Relaxed point defects in FeSi2 (P4/mmm)

Each is one defect in a periodic cell, named by the atoms that it adds and removes. Nearby atoms may have rearranged, and its site needn't be the most stable one. Unless it was free, the lattice is the bulk crystal's, which may come from another functional.

Cu in place of one Fe atom (CuFe17Si36, net moment 4.1 μB), relaxed in r2SCAN:
54
Lattice="0 8.0512 -5.1016 8.0512 0 -5.1016 0 -8.0512 -5.1016" pbc="T T T"
Si 6.711 -4.016 -11.58
Si 4.035 -1.34 -11.58
Si 6.713 -1.338 -11.59
Si 4.035 1.34 -11.58
Si 6.713 1.338 -11.59
Si 6.711 4.016 -11.58
Fe 5.389 -2.662 -10.203
Fe 2.699 0 -10.203
Fe 5.397 0 -10.203
Fe 5.389 2.662 -10.203
Si 6.665 -6.665 -8.819
Si 4.026 -4.026 -8.82
Si 6.711 -4.016 -8.826
Si 1.387 -1.387 -8.819
Si 4.035 -1.34 -8.826
Si 6.713 -1.338 -8.816
Si 4.035 1.34 -8.826
Si 6.713 1.338 -8.816
Si 1.387 1.387 -8.819
Si 4.026 4.026 -8.82
Si 6.711 4.016 -8.826
Si 6.665 6.665 -8.819
Si 1.387 -6.665 -6.485
Si 1.34 -4.016 -6.479
Si 4.026 -4.026 -6.485
Si 6.665 -1.387 -6.485
Si 1.338 -1.338 -6.489
Si 4.016 -1.34 -6.479
Si 1.338 1.338 -6.489
Si 4.016 1.34 -6.479
Si 6.665 1.387 -6.485
Si 1.34 4.016 -6.479
Si 4.026 4.026 -6.485
Si 1.387 6.665 -6.485
Fe 0 -5.352 -5.102
Fe 2.72 -5.331 -5.102
Fe 0 -2.654 -5.102
Fe 2.662 -2.662 -5.102
Fe 5.331 -2.72 -5.102
Fe 0 0 -5.102
Fe 2.654 0 -5.102
Fe 5.352 0 -5.102
Fe 0 2.654 -5.102
Fe 2.662 2.662 -5.102
Fe 5.331 2.72 -5.102
Fe 2.72 5.331 -5.102
Fe 0 5.352 -5.102
Si 1.34 -4.016 -3.724
Si 1.338 -1.338 -3.715
Si 4.016 -1.34 -3.724
Si 1.338 1.338 -3.715
Si 4.016 1.34 -3.724
Si 1.34 4.016 -3.724
Cu 0 0 0

Cu in place of one Si atom (CuFe18Si35), relaxed in r2SCAN:
54
Lattice="0 8.0512 -5.1016 8.0512 0 -5.1016 0 -8.0512 -5.1016" pbc="T T T"
Si 6.7 -4.017 -11.591
Si 4.035 -1.351 -11.591
Si 6.723 -1.328 -11.58
Si 4.044 1.342 -11.594
Si 6.725 1.342 -11.578
Si 6.723 4.012 -11.58
Fe 8.017 -5.333 -10.299
Fe 2.718 -0.034 -10.299
Fe 5.361 -5.366 -10.192
Fe 2.685 -2.69 -10.192
Fe 5.367 -2.684 -10.204
Fe 8.05 -2.678 -10.192
Fe 5.374 -0.001 -10.192
Fe 8.048 -0.003 -10.17
Fe 5.374 2.685 -10.192
Fe 8.048 2.687 -10.17
Fe 8.05 5.361 -10.192
Si 6.829 -6.709 -8.829
Si 4.034 -4.017 -8.817
Si 6.726 -4.042 -8.825
Si 6.701 -1.35 -8.817
Si 4.009 -1.325 -8.825
Si 1.342 -1.222 -8.829
Si 3.906 1.342 -8.829
Si 6.681 1.342 -8.815
Si 4.009 4.009 -8.825
Si 6.701 4.034 -8.817
Si 6.726 6.726 -8.825
Cu 1.342 1.342 -8.692
Si 1.342 -6.709 -6.459
Si 1.342 -4.007 -6.492
Si 4.035 -4.017 -6.489
Si 6.7 -1.351 -6.489
Si 1.342 -1.327 -6.477
Si 4.012 -1.328 -6.479
Si 1.342 1.342 -6.48
Si 4.01 1.342 -6.477
Si 6.691 1.342 -6.492
Si 1.342 4.01 -6.477
Si 4.012 4.012 -6.479
Si 1.342 6.691 -6.492
Fe 2.718 -5.333 -5.197
Fe 8.017 -0.034 -5.197
Fe 2.685 -2.678 -5.09
Fe 5.367 -2.684 -5.102
Fe 2.687 -0.003 -5.068
Fe 5.361 -0.001 -5.09
Fe 2.687 2.687 -5.068
Si 1.342 -4.145 -3.728
Si 1.342 -1.37 -3.713
Si 4.034 -1.35 -3.716
Si 1.342 1.342 -3.698
Si 4.054 1.342 -3.713
Si 1.342 4.054 -3.713
